Relaxed structures from a DFT study of these cases:
- bis(cyclopentadienyl)dimethylhafnium adsorbed on a full inhibitor layer of ethanol (bound by EtOH → C2H5O* + ½ H2; 6.7 per nm²) on bare W(110)
- the reaction [C2H5O]* + HfCp2Me2 → Me* + [C2H5O]Hf(C5H5)2Me (HfCp2Me2 = bis(cyclopentadienyl)dimethylhafnium) at a full inhibitor layer of ethanol (bound by EtOH → C2H5O* + ½ H2; 6.7 per nm²) on bare W(110)
- the reaction HfCp2Me2 → Hf(C5H5)2Me* + Me* (HfCp2Me2 = bis(cyclopentadienyl)dimethylhafnium) at a full inhibitor layer of ethanol (bound by EtOH → C2H5O* + ½ H2; 6.7 per nm²) on bare W(110)
- bis(cyclopentadienyl)dimethylhafnium adsorbed on a full inhibitor layer of ethanol (bound by EtOH → C2H5O* + ½ H2; 6.7 per nm²), less one molecule per cell, on bare W(110)
- the reaction HfCp2Me2 → Hf(C5H5)2Me* + Me* (HfCp2Me2 = bis(cyclopentadienyl)dimethylhafnium) at a full inhibitor layer of ethanol (bound by EtOH → C2H5O* + ½ H2; 6.7 per nm²), less one molecule per cell, on bare W(110)
- the reaction [C2H5O]* + HfCp2Me2 → Me* + [C2H5O]Hf(C5H5)2Me (HfCp2Me2 = bis(cyclopentadienyl)dimethylhafnium) at a full inhibitor layer of ethanol (bound by EtOH → C2H5O* + ½ H2; 6.7 per nm²), less one molecule per cell, on bare W(110)

They can include metastable forms and reference structures, such as a clean host or a free molecule. Learned potentials proposed many of the starting structures, and made any amorphous part.

A slab (C30H61HfO9W84), relaxed in r2SCAN+rVV10 with the first 42 atoms held:
185
Lattice="12.9382 0 0 -5.9863 11.47 0 0 0 30" pbc="T T F"
W 3.862 0.273 6
W 11.586 0.819 6
W 6.373 1.365 6
W 1.159 1.912 6
W 8.883 2.458 6
W 3.669 3.004 6
W -1.545 3.55 6
W 6.179 4.096 6
W 0.965 4.643 6
W 8.69 5.189 6
W 3.476 5.735 6
W -1.738 6.281 6
W 5.986 6.827 6
W 0.772 7.374 6
W 8.497 7.92 6
W 3.283 8.466 6
W -1.931 9.012 6
W 5.793 9.558 6
W 0.579 10.104 6
W -4.635 10.651 6
W 3.09 11.197 6
W 0 0 8.235
W 7.724 0.546 8.235
W 2.51 1.092 8.235
W 10.235 1.639 8.235
W 5.021 2.185 8.235
W -0.193 2.731 8.235
W 7.531 3.277 8.235
W 2.317 3.823 8.235
W 10.042 4.37 8.235
W 4.828 4.916 8.235
W -0.386 5.462 8.235
W 7.338 6.008 8.235
W 2.124 6.554 8.235
W -3.09 7.101 8.235
W 4.635 7.647 8.235
W -0.579 8.193 8.235
W 7.145 8.739 8.235
W 1.931 9.285 8.235
W -3.283 9.832 8.235
W 4.441 10.378 8.235
W -0.772 10.924 8.235
W 3.864 0.284 10.487
W 11.573 0.8 10.482
W 6.363 1.376 10.465
W 1.164 1.927 10.472
W 8.892 2.478 10.463
W 3.677 3.02 10.499
W -1.539 3.543 10.471
W 6.177 4.092 10.482
W 0.971 4.651 10.467
W 8.712 5.198 10.486
W 3.493 5.761 10.474
W -1.725 6.285 10.47
W 5.999 6.835 10.468
W 0.772 7.382 10.479
W 8.513 7.907 10.47
W 3.291 8.484 10.471
W -1.93 9.006 10.479
W 5.771 9.521 10.527
W 0.565 10.091 10.457
W -4.649 10.643 10.455
W 3.093 11.187 10.478
W 7.705 0.568 12.511
W 0.069 0.04 12.61
W 2.418 1.022 12.597
W -0.27 2.661 12.615
W 7.478 3.214 12.642
W 10.044 4.4 12.645
W 4.857 4.945 12.595
W -0.394 5.486 12.632
W 7.384 6.036 12.647
W 2.179 6.561 12.555
W 7.136 8.644 12.601
W -3.22 9.87 12.64
W 10.278 1.657 12.699
W 2.368 3.912 12.707
W -3.04 7.151 12.7
W -0.519 8.161 12.686
W 1.916 9.359 12.679
W -0.833 10.948 12.652
W 5.078 2.21 12.804
W 4.299 10.391 12.771
W 4.61 7.639 12.892
O 6.317 10.074 13.995
O 3.096 2.369 14.056
O 0.534 3.981 14.053
O 8.352 4.502 14.085
O -3.512 8.576 14.282
O 10.267 0.385 14.374
O 5.172 0.723 14.368
O 0.8 8.742 14.372
O 4.55 7.644 14.825
H 1.512 6.847 14.858
H 6.948 0.004 15.097
C 1.374 7.853 15.325
C 6.124 0.652 15.427
H 8.659 1.178 15.373
C 0.264 4.391 15.42
H -0.216 5.375 15.37
H 5.189 5.764 15.357
H -1.818 8.979 15.383
C 6.609 9.88 15.4
C 2.874 2.191 15.466
H 9.069 3.219 15.492
C 8.661 4.232 15.469
C -2.889 8.802 15.546
H 7.427 9.155 15.457
H 0.923 0.123 15.559
C 9.573 0.616 15.592
H 6.531 1.654 15.604
H 1.796 2.278 15.625
H -1.556 3.286 15.573
H 2.371 8.211 15.585
H 3.174 1.169 15.706
H 2.596 10.191 15.734
H 9.454 4.926 15.759
C 5.13 6.783 15.772
H 5.722 9.423 15.838
H 6.606 3.852 15.922
H 3.427 4.219 15.927
H 1.231 4.517 15.917
H 6.169 7.102 15.948
H 12.169 0.429 15.968
H -3.315 9.721 15.967
C -0.631 3.418 16.139
H -2.607 6.743 16.052
C 6.993 11.177 16.055
H 10.21 1.269 16.208
H -0.161 2.442 16.247
H 4.719 3.045 16.166
C 3.645 3.206 16.271
H -0.486 7.333 16.277
C 3.252 10.818 16.338
C 7.461 4.36 16.37
H 7.193 5.401 16.538
H 8.756 7.383 16.533
C -3.117 7.62 16.458
C 0.497 7.719 16.547
H -0.951 10.594 16.482
H 4.144 10.239 16.573
C 5.504 0.087 16.686
H 3.335 6.396 16.903
H 0.365 8.69 17.03
H 4.752 0.754 17.107
H -0.863 3.804 17.136
C 4.342 6.787 17.066
H -5.711 11.012 17.108
H 3.382 3.126 17.33
H 7.68 3.898 17.337
H 0.953 7.036 17.269
H 2.741 11.065 17.274
H 0.291 11.407 17.444
H -2.727 7.824 17.459
H 4.255 7.798 17.471
H 4.838 6.162 17.814
H -3.499 10.886 17.945
H 7.618 8.783 17.964
H 1.295 1.766 18.152
H 11.677 1.02 18.452
H 5.303 10.029 18.516
C 7.168 8.888 18.939
C -3.341 10.789 19.025
C 0.761 1.696 19.087
C -0.581 1.283 19.248
C 5.959 9.558 19.232
H -2.835 9.83 19.184
H 3.345 0.114 19.308
C 7.708 8.411 20.154
H 8.648 7.892 20.266
Hf -5.188 10.944 20.29
C 1.293 1.958 20.369
C 12.061 1.294 20.635
H 2.309 2.252 20.584
C 5.753 9.492 20.633
H 11.112 1.042 21.082
C 6.832 8.774 21.198
H 4.909 9.896 21.17
C 0.282 1.718 21.324
H 6.976 8.567 22.246
H -3.581 9.835 22.314
C -4.134 10.779 22.26
H 2.573 0.125 22.378
H 0.386 1.813 22.393
H -4.793 10.809 23.135

A slab (C18H45O9W84), relaxed in r2SCAN+rVV10 with the first 42 atoms held:
156
Lattice="12.9382 0 0 -5.9863 11.47 0 0 0 25" pbc="T T F"
W 3.862 0.273 6
W 11.586 0.819 6
W 6.373 1.365 6
W 1.159 1.912 6
W 8.883 2.458 6
W 3.669 3.004 6
W -1.545 3.55 6
W 6.179 4.096 6
W 0.965 4.643 6
W 8.69 5.189 6
W 3.476 5.735 6
W -1.738 6.281 6
W 5.986 6.827 6
W 0.772 7.374 6
W 8.497 7.92 6
W 3.283 8.466 6
W -1.931 9.012 6
W 5.793 9.558 6
W 0.579 10.104 6
W -4.635 10.651 6
W 3.09 11.197 6
W 0 0 8.235
W 7.724 0.546 8.235
W 2.51 1.092 8.235
W 10.235 1.639 8.235
W 5.021 2.185 8.235
W -0.193 2.731 8.235
W 7.531 3.277 8.235
W 2.317 3.823 8.235
W 10.042 4.37 8.235
W 4.828 4.916 8.235
W -0.386 5.462 8.235
W 7.338 6.008 8.235
W 2.124 6.554 8.235
W -3.09 7.101 8.235
W 4.635 7.647 8.235
W -0.579 8.193 8.235
W 7.145 8.739 8.235
W 1.931 9.285 8.235
W -3.283 9.832 8.235
W 4.441 10.378 8.235
W -0.772 10.924 8.235
W 8.886 2.459 10.447
W 3.858 0.265 10.497
W 11.578 0.804 10.482
W 6.376 1.374 10.459
W 1.163 1.908 10.483
W 3.66 3.001 10.484
W -1.546 3.544 10.474
W 6.185 4.107 10.458
W 0.958 4.635 10.48
W 8.696 5.195 10.475
W 3.485 5.757 10.478
W -1.729 6.295 10.47
W 5.993 6.838 10.466
W 0.763 7.366 10.48
W 8.503 7.912 10.475
W 3.283 8.473 10.474
W -1.934 9.009 10.482
W 5.767 9.525 10.521
W 0.568 10.083 10.463
W -4.637 10.649 10.473
W 3.093 11.182 10.479
W 7.711 0.556 12.52
W 10.031 4.382 12.543
W 0.061 0.05 12.623
W 5.096 2.214 12.627
W -0.3 2.695 12.646
W 4.809 4.882 12.575
W 2.119 6.469 12.576
W 7.089 8.663 12.594
W 2.41 1.029 12.697
W 10.246 1.656 12.687
W 7.488 3.272 12.679
W 2.41 3.813 12.687
W -0.358 5.448 12.704
W 7.351 6.039 12.663
W -3.101 7.1 12.689
W -0.542 8.147 12.663
W 1.919 9.324 12.671
W -3.226 9.849 12.654
W 4.32 10.358 12.75
W -0.809 10.948 12.667
W 4.577 7.614 12.888
O 6.363 10.113 14.047
O 10.155 0.334 14.329
O 4.921 0.914 14.262
O 2.487 2.442 14.284
O -0.253 4.049 14.312
O 7.255 4.661 14.307
O -3.381 8.521 14.323
O 0.749 8.69 14.325
O 4.526 7.604 14.822
H 8.173 0.215 14.929
H 1.698 6.927 14.932
H 10.774 3.749 15.009
H 6.663 1.541 15.155
H 0.749 2.008 15.275
C 1.084 7.757 15.35
H -1.572 8.496 15.335
H -4.983 10.131 15.323
C 9.191 0.236 15.368
C 5.653 1.215 15.449
C -1.141 3.872 15.409
H 9.025 4.49 15.351
C 6.881 9.944 15.391
C 1.759 2.363 15.511
C 8.01 4.883 15.497
H 6.256 6.739 15.48
C -2.617 8.786 15.502
H 4.819 5.726 15.593
H 8.114 5.962 15.643
C 5.19 6.755 15.732
H 0.158 7.298 15.701
H 6.727 8.895 15.655
H -2.619 9.869 15.667
H 9.194 2.323 15.818
H 0.096 10.625 15.794
H 5.169 2.076 15.921
H -0.895 2.925 15.902
H 1.688 3.375 15.924
H -1.373 5.943 15.87
H 3.326 10.735 15.856
H 2.555 0.438 16.002
H 12.29 0.427 16.058
H 2.807 8.747 16.147
C 9.33 1.376 16.343
C 5.714 0.015 16.36
C -1.071 5.024 16.377
C 6.245 10.862 16.398
C 2.406 1.408 16.483
H 7.242 3.167 16.549
H -3.185 6.987 16.545
C 1.826 8.414 16.485
H 5.202 10.607 16.575
C 7.341 4.241 16.692
C -3.195 8.065 16.701
H 10.315 1.375 16.811
H 3.368 1.775 16.837
H -0.058 5.15 16.767
H -1.254 11.239 16.767
H 6.345 4.653 16.851
H -4.224 8.375 16.891
H 1.263 9.256 16.888
H 8.575 1.296 17.129
H 6.394 0.204 17.195
H -1.749 4.85 17.217
C 4.998 7.201 17.17
H 1.75 1.272 17.347
H 1.967 7.686 17.286
H 5.221 8.265 17.277
H 6.787 10.77 17.344
H 3.98 7.032 17.513
H 7.939 4.414 17.591
H -2.597 8.288 17.589
H 5.676 6.646 17.825

A slab (C30H61HfO9W84), relaxed in r2SCAN+rVV10 with the first 42 atoms held:
185
Lattice="12.9382 0 0 -5.9863 11.47 0 0 0 30" pbc="T T F"
W 3.862 0.273 6
W 11.586 0.819 6
W 6.373 1.365 6
W 1.159 1.912 6
W 8.883 2.458 6
W 3.669 3.004 6
W -1.545 3.55 6
W 6.179 4.096 6
W 0.965 4.643 6
W 8.69 5.189 6
W 3.476 5.735 6
W -1.738 6.281 6
W 5.986 6.827 6
W 0.772 7.374 6
W 8.497 7.92 6
W 3.283 8.466 6
W -1.931 9.012 6
W 5.793 9.558 6
W 0.579 10.104 6
W -4.635 10.651 6
W 3.09 11.197 6
W 0 0 8.235
W 7.724 0.546 8.235
W 2.51 1.092 8.235
W 10.235 1.639 8.235
W 5.021 2.185 8.235
W -0.193 2.731 8.235
W 7.531 3.277 8.235
W 2.317 3.823 8.235
W 10.042 4.37 8.235
W 4.828 4.916 8.235
W -0.386 5.462 8.235
W 7.338 6.008 8.235
W 2.124 6.554 8.235
W -3.09 7.101 8.235
W 4.635 7.647 8.235
W -0.579 8.193 8.235
W 7.145 8.739 8.235
W 1.931 9.285 8.235
W -3.283 9.832 8.235
W 4.441 10.378 8.235
W -0.772 10.924 8.235
W 3.871 0.277 10.482
W 11.583 0.815 10.487
W 6.375 1.386 10.474
W 1.152 1.906 10.459
W 8.887 2.469 10.453
W 3.676 3.018 10.485
W -1.543 3.541 10.477
W 6.193 4.102 10.475
W 0.957 4.651 10.46
W 8.7 5.197 10.48
W 3.489 5.759 10.459
W -1.733 6.291 10.463
W 5.993 6.841 10.479
W 0.762 7.38 10.467
W 8.501 7.916 10.491
W 3.283 8.467 10.46
W -1.932 9.012 10.481
W 5.774 9.533 10.524
W 0.57 10.093 10.466
W -4.647 10.638 10.473
W 3.087 11.192 10.478
W 7.71 0.591 12.522
W 10.072 4.371 12.549
W 2.441 1.018 12.584
W 2.35 3.824 12.626
W 4.829 4.975 12.574
W 2.195 6.511 12.56
W 0.091 0.043 12.675
W 10.25 1.659 12.699
W 5.093 2.215 12.743
W -0.217 2.689 12.651
W 7.493 3.296 12.703
W -0.342 5.446 12.685
W 7.378 6.039 12.675
W -3.067 7.101 12.69
W -0.518 8.133 12.654
W 7.115 8.691 12.659
W 1.92 9.306 12.685
W -3.169 9.845 12.651
W 4.293 10.374 12.653
W -0.791 10.945 12.669
W 4.681 7.709 12.907
O 3.158 2.341 14.022
O 10.354 0.24 14.317
O 5.275 0.813 14.335
O 0.012 4.039 14.339
C 3.065 5.166 14.297
O -3.315 8.494 14.307
O 7.077 10.131 14.26
O 7.464 4.683 14.368
O 0.657 8.774 14.356
H 4.141 5.088 14.628
H 2.782 6.22 14.568
O 4.719 7.548 14.841
H 2.519 4.56 15.022
H 7.129 1.272 15.104
H 11.194 3.333 15.141
H 2.505 11.303 15.096
H 9.343 4.373 15.174
H 0.904 6.901 15.183
H 5.385 9.704 15.345
C 9.501 0.097 15.45
C 2.942 2.286 15.448
C 8.397 4.888 15.423
H -1.765 9.341 15.374
H 1.839 0.47 15.451
C 6.107 1.067 15.459
C -0.764 3.713 15.48
H 8.634 5.959 15.491
C 0.819 7.95 15.507
C -2.56 8.596 15.512
C 6.426 9.973 15.526
H 2.04 2.876 15.647
H 5.55 5.831 15.613
H 6.616 7.209 15.551
H 3.568 0.243 15.66
H 9.145 2.19 15.666
H -2.079 7.627 15.689
H 12.328 0.626 15.825
H -1.451 5.723 15.836
C 5.576 6.918 15.762
H 2.93 8.282 15.789
C 2.731 0.877 15.927
H 5.762 1.997 15.929
H 3.792 2.777 15.931
H 0.292 10.459 15.891
H -0.271 2.893 16.016
H 6.9 9.121 16.013
H 3.862 10.709 16.034
H -0.108 8.021 16.085
C 9.486 1.355 16.282
C -0.973 4.905 16.382
C 2.001 8.351 16.357
C 6.521 11.194 16.414
C 0.1 11.383 16.436
H -3.973 9.897 16.455
H 10.476 1.591 16.67
H 7.537 3.337 16.652
C 7.843 4.379 16.739
H -0.001 5.321 16.745
C -3.45 8.969 16.673
H 1.895 9.365 16.742
H -4.195 8.191 16.864
H -5.452 11.277 16.908
H 2.596 0.871 17.014
H -0.858 11.3 16.951
H 8.81 1.246 17.134
H 6.978 4.963 17.053
H 2.398 5.079 17.139
H 6.864 0.046 17.192
H -1.645 4.609 17.204
C 5.189 7.251 17.192
H 2.065 7.67 17.212
H 5.758 11.133 17.193
H 5.122 8.331 17.342
H 4.221 6.815 17.441
H 8.607 4.444 17.52
H -2.856 9.11 17.58
H 1.3 2.664 17.721
H 5.932 6.853 17.887
C 2.112 4.718 18.117
H -2.767 6.637 18.147
H -0.487 8.087 18.148
C 1.565 3.437 18.426
H -1.155 2.411 18.674
H 10.374 3.438 18.889
C -2.046 6.687 18.95
C -0.825 7.425 18.93
Hf -0.151 5.076 19.012
C -1.537 3.273 19.237
C 2.275 5.413 19.341
H 2.668 6.412 19.449
C 1.408 3.349 19.832
C -2.146 6.022 20.187
C -0.178 7.2 20.174
H 11.314 2.944 20.28
H 1.004 2.507 20.37
C 1.839 4.57 20.395
H 9.993 5.364 20.487
H 0.755 7.64 20.488
C -0.987 6.315 20.944
H 1.836 4.821 21.445
H -0.776 5.963 21.943

A slab (C30H61HfO9W84), relaxed in r2SCAN+rVV10 with the first 42 atoms held:
185
Lattice="12.9382 0 0 -5.9863 11.47 0 0 0 30" pbc="T T F"
W 3.862 0.273 6
W 11.586 0.819 6
W 6.373 1.365 6
W 1.159 1.912 6
W 8.883 2.458 6
W 3.669 3.004 6
W -1.545 3.55 6
W 6.179 4.096 6
W 0.965 4.643 6
W 8.69 5.189 6
W 3.476 5.735 6
W -1.738 6.281 6
W 5.986 6.827 6
W 0.772 7.374 6
W 8.497 7.92 6
W 3.283 8.466 6
W -1.931 9.012 6
W 5.793 9.558 6
W 0.579 10.104 6
W -4.635 10.651 6
W 3.09 11.197 6
W 0 0 8.235
W 7.724 0.546 8.235
W 2.51 1.092 8.235
W 10.235 1.639 8.235
W 5.021 2.185 8.235
W -0.193 2.731 8.235
W 7.531 3.277 8.235
W 2.317 3.823 8.235
W 10.042 4.37 8.235
W 4.828 4.916 8.235
W -0.386 5.462 8.235
W 7.338 6.008 8.235
W 2.124 6.554 8.235
W -3.09 7.101 8.235
W 4.635 7.647 8.235
W -0.579 8.193 8.235
W 7.145 8.739 8.235
W 1.931 9.285 8.235
W -3.283 9.832 8.235
W 4.441 10.378 8.235
W -0.772 10.924 8.235
W 3.872 0.28 10.481
W 11.582 0.812 10.491
W 6.372 1.375 10.477
W 1.164 1.917 10.453
W 8.883 2.46 10.451
W 3.678 3.015 10.494
W -1.544 3.544 10.473
W 6.185 4.091 10.486
W 0.96 4.653 10.46
W 8.694 5.191 10.48
W 3.488 5.763 10.461
W -1.733 6.292 10.458
W 5.989 6.841 10.484
W 0.761 7.383 10.465
W 8.493 7.901 10.472
W 3.292 8.48 10.487
W -1.934 9.007 10.464
W 5.768 9.527 10.543
W 0.576 10.089 10.464
W -4.647 10.639 10.459
W 3.093 11.186 10.487
W 7.713 0.573 12.521
W 10.051 4.373 12.546
W 0.074 0.073 12.597
W 2.445 1.034 12.595
W 2.348 3.818 12.635
W 4.818 4.976 12.572
W 2.175 6.519 12.565
W -0.562 8.143 12.648
W -3.232 9.856 12.601
W 10.261 1.68 12.696
W -0.218 2.721 12.653
W 7.473 3.262 12.7
W -0.348 5.462 12.68
W 7.357 6.003 12.684
W -3.091 7.097 12.661
W 7.163 8.638 12.659
W 1.927 9.316 12.691
W -0.832 10.918 12.664
W 5.097 2.148 12.788
W 4.311 10.422 12.771
W 4.662 7.676 12.91
O 3.207 2.351 14.041
O 6.314 10.153 14.001
O -3.74 8.607 14.234
O -0.07 4.079 14.328
O 7.383 4.646 14.35
C 3.002 5.183 14.316
O 0.577 8.855 14.33
O 10.314 0.423 14.389
O 5.156 0.605 14.397
H 2.693 6.236 14.576
H 4.069 5.141 14.656
O 4.713 7.637 14.85
H 2.443 4.569 15.032
H 11.078 3.438 15.114
H 9.3 4.638 15.126
H 0.909 11.282 15.145
H 8.533 1.052 15.17
H 0.875 7.016 15.217
H -2.04 9.002 15.299
C 6.422 10.161 15.446
H 1.125 0.052 15.521
C 6.063 0.438 15.484
C 9.379 0.424 15.47
C 3.032 2.175 15.469
C -0.9 3.855 15.467
C 8.261 4.817 15.452
C 0.705 8.063 15.509
C -3.122 9.003 15.471
H 3.096 1.102 15.648
H -1.506 5.899 15.574
H 5.561 5.91 15.601
H 6.609 7.304 15.56
H 3.029 10.871 15.608
H 12.488 0.825 15.69
H 2.011 2.503 15.693
H 7.005 9.281 15.722
H -3.415 10.037 15.679
H 6.46 1.418 15.763
H 5.034 2.901 15.754
H 8.209 5.862 15.77
C 5.573 6.996 15.766
H 5.411 10.037 15.837
H 2.773 8.517 15.887
H -0.265 8.081 16.025
C -5.854 11.414 15.96
H -0.424 3.083 16.085
C -1.126 5.124 16.248
C 4.077 2.916 16.281
H 7.937 2.856 16.258
C 1.812 8.563 16.406
H -0.863 10.216 16.433
H 3.814 3.954 16.47
H -3.103 7.091 16.472
H 10.369 1.961 16.63
C 7.886 3.894 16.588
C -3.475 8.103 16.632
H -0.204 5.487 16.711
H 1.624 9.589 16.729
C -0.585 11.241 16.673
C 9.962 0.958 16.762
H 8.385 8.057 16.801
H 6.872 4.098 16.939
H 4.509 0.304 17
H -1.858 4.948 17.042
H -5.759 11.358 17.049
H 10.745 0.313 17.16
C 5.182 7.298 17.198
H 4.207 2.434 17.251
H 2.109 5.585 17.315
H 1.871 7.936 17.302
H 8.578 4.02 17.427
H 4.18 6.921 17.407
H 5.19 8.372 17.399
H 9.165 1.018 17.51
H -3.01 8.502 17.539
H 0.115 11.218 17.513
H 1.167 3.104 17.758
H 5.878 6.809 17.885
H -0.518 7.975 18.235
C 2.057 5.085 18.271
C 1.617 3.752 18.495
H -1.188 2.859 18.893
H -2.658 6.612 19.145
C -0.636 7.555 19.223
H 10.493 3.98 19.439
C 2.546 5.58 19.515
C -1.407 3.672 19.592
Hf 0.133 5.301 19.749
H 2.984 6.552 19.678
C -1.786 6.884 19.722
C 1.793 3.443 19.855
H 1.495 2.522 20.334
C 0.283 7.674 20.305
H 1.243 8.164 20.263
C 2.348 4.577 20.505
H -1.373 3.218 20.6
C -1.566 6.563 21.073
C -0.278 7.031 21.443
H 2.637 4.637 21.543
H -2.239 6.004 21.706
H 0.16 6.975 22.427

A slab (C18H45O9W84), relaxed in r2SCAN+rVV10 with the first 42 atoms held:
156
Lattice="12.9382 0 0 -5.9863 11.47 0 0 0 25" pbc="T T F"
W 3.862 0.273 6
W 11.586 0.819 6
W 6.373 1.365 6
W 1.159 1.912 6
W 8.883 2.458 6
W 3.669 3.004 6
W -1.545 3.55 6
W 6.179 4.096 6
W 0.965 4.643 6
W 8.69 5.189 6
W 3.476 5.735 6
W -1.738 6.281 6
W 5.986 6.827 6
W 0.772 7.374 6
W 8.497 7.92 6
W 3.283 8.466 6
W -1.931 9.012 6
W 5.793 9.558 6
W 0.579 10.104 6
W -4.635 10.651 6
W 3.09 11.197 6
W 0 0 8.235
W 7.724 0.546 8.235
W 2.51 1.092 8.235
W 10.235 1.639 8.235
W 5.021 2.185 8.235
W -0.193 2.731 8.235
W 7.531 3.277 8.235
W 2.317 3.823 8.235
W 10.042 4.37 8.235
W 4.828 4.916 8.235
W -0.386 5.462 8.235
W 7.338 6.008 8.235
W 2.124 6.554 8.235
W -3.09 7.101 8.235
W 4.635 7.647 8.235
W -0.579 8.193 8.235
W 7.145 8.739 8.235
W 1.931 9.285 8.235
W -3.283 9.832 8.235
W 4.441 10.378 8.235
W -0.772 10.924 8.235
W 3.866 0.275 10.491
W 11.577 0.806 10.487
W 6.367 1.382 10.477
W 1.16 1.909 10.458
W 8.883 2.465 10.456
W 3.672 3.013 10.489
W -1.544 3.544 10.477
W 6.184 4.095 10.479
W 0.961 4.645 10.464
W 8.702 5.194 10.482
W 3.489 5.77 10.465
W -1.726 6.294 10.468
W 5.995 6.841 10.466
W 0.768 7.374 10.481
W 8.501 7.905 10.472
W 3.287 8.486 10.477
W -1.932 9.006 10.476
W 5.765 9.523 10.531
W 0.57 10.089 10.466
W -4.647 10.637 10.458
W 3.092 11.19 10.484
W 7.71 0.577 12.519
W 0.065 0.049 12.609
W 2.422 1.016 12.6
W -0.238 2.685 12.641
W 2.399 3.851 12.619
W 10.067 4.38 12.554
W 4.838 4.949 12.554
W 2.146 6.5 12.565
W 7.113 8.652 12.608
W -3.232 9.846 12.636
W 10.271 1.671 12.7
W 7.472 3.27 12.699
W -0.325 5.455 12.7
W 7.375 6.03 12.674
W -3.082 7.107 12.687
W -0.543 8.14 12.67
W 1.924 9.34 12.685
W -0.832 10.934 12.666
W 5.083 2.171 12.79
W 4.314 10.403 12.771
W 4.59 7.622 12.897
O 3.084 2.397 14.034
O 6.283 10.09 13.996
O 0.007 3.996 14.286
O 7.404 4.669 14.331
O -3.486 8.567 14.308
O 0.674 8.809 14.327
O 10.312 0.408 14.383
O 5.102 0.7 14.382
O 4.59 7.553 14.828
H 9.321 4.732 15.117
H 1.403 7.037 15.123
H 6.887 0.058 15.161
H 8.601 1.15 15.222
H -1.77 3.611 15.251
H 5.184 5.643 15.332
H -1.683 8.835 15.274
C 2.806 2.314 15.447
C 8.271 4.867 15.439
C 6.419 9.962 15.437
C 9.407 0.458 15.488
C 6.035 0.678 15.462
C -0.711 3.782 15.5
C 0.967 7.996 15.463
C -2.757 8.875 15.498
H 6.392 1.699 15.63
H 1.719 2.355 15.551
H 6.356 6.91 15.649
H 6.909 9.003 15.623
H 2.987 10.935 15.622
H -4.719 11.119 15.57
C 5.283 6.678 15.692
H -0.214 0.583 15.791
H 3.154 1.334 15.772
H 3.127 4.404 15.83
H 8.18 5.91 15.755
H -2.984 9.911 15.774
H 5.408 9.913 15.845
H -0.941 5.854 15.946
H -0.334 2.858 15.956
H 4.566 3.398 16.047
H 0.016 7.755 15.951
H 2.875 8.835 15.959
C -5.717 11.1 16.01
C 3.483 3.436 16.192
H 8.076 2.894 16.267
C -0.551 4.957 16.431
H -2.87 6.904 16.351
C 1.894 8.701 16.42
H 10.531 1.907 16.627
C 7.932 3.93 16.574
C -3.113 7.932 16.623
H -0.893 10.553 16.568
C 5.428 0.109 16.727
H 0.5 5.125 16.677
H 1.481 9.667 16.713
C 10.073 0.926 16.764
H 6.892 4.061 16.885
H 8.76 7.987 16.862
H 10.835 0.229 17.109
H 4.587 0.706 17.082
C 4.769 6.789 17.112
H -5.629 10.98 17.095
H 3.718 6.502 17.165
H 3.265 3.356 17.261
H 2.021 8.098 17.322
H 8.58 4.129 17.431
H -1.108 4.788 17.357
H 6.186 0.103 17.516
H 9.314 1.013 17.547
H 4.862 7.812 17.485
H -2.547 8.194 17.522
H 5.34 6.126 17.768
